Relaxed point defects in W2Os5SiB2 (P4/mbm)

Each is one defect in a periodic cell, named by the atoms that it adds and removes. Nearby atoms may have rearranged, and its site needn't be the most stable one. Unless it was free, the lattice is the bulk crystal's, which may come from another functional.

One interstitial H atom (B12HOs30Si6W12), relaxed in r2SCAN with the lattice free:
61
Lattice="0 0 8.6162 9.3145 0.0706 0 0.0706 9.3183 0" pbc="T T T"
Si 0.029 0.021 0.001
B 5.841 1.165 0.001
W 2.997 1.658 0.009
Os 7.383 0.636 1.436
Os 0.604 1.971 1.436
Os 5.207 2.666 1.436
Os 2.681 4.039 1.436
Os 9.285 4.763 1.436
Os 6.575 5.096 1.436
Os 4.019 6.569 1.436
H 5.848 6.732 1.436
Os 8.881 7.473 1.436
Os 2.047 8.765 1.436
Os 4.752 9.285 1.436
Si 0.029 0.021 2.87
B 5.841 1.165 2.87
W 2.997 1.658 2.862
W 7.65 3.009 2.876
B 1.133 3.523 2.874
Si 4.627 4.615 2.882
B 8.099 5.958 2.876
W 1.706 6.328 2.874
B 3.561 8.14 2.873
W 6.466 7.67 2.962
Os 7.383 0.625 4.308
Os 0.599 1.972 4.309
Os 5.218 2.681 4.31
Os 2.687 4.061 4.31
Os 9.287 4.76 4.31
Os 6.574 5.173 4.303
Os 4.117 6.602 4.302
Os 8.884 7.482 4.311
Os 2.053 8.762 4.309
Os 4.761 9.291 4.31
Si 0.033 0.024 5.744
B 5.844 1.173 5.744
W 2.995 1.664 5.744
W 7.641 3.024 5.744
B 1.135 3.52 5.744
Si 4.641 4.636 5.744
B 8.097 5.948 5.744
W 1.722 6.329 5.744
W 6.419 7.619 5.744
B 3.557 8.134 5.744
Os 7.383 0.625 7.179
Os 0.599 1.972 7.179
Os 5.218 2.681 7.178
Os 2.687 4.061 7.177
Os 9.287 4.76 7.178
Os 6.574 5.173 7.184
Os 4.117 6.602 7.186
Os 8.884 7.482 7.177
Os 2.053 8.762 7.178
Os 4.761 9.291 7.178
W 6.466 7.67 8.525
W 7.65 3.009 8.611
B 1.133 3.523 8.614
Si 4.627 4.615 8.605
B 8.099 5.958 8.611
W 1.706 6.328 8.614
B 3.561 8.14 8.615
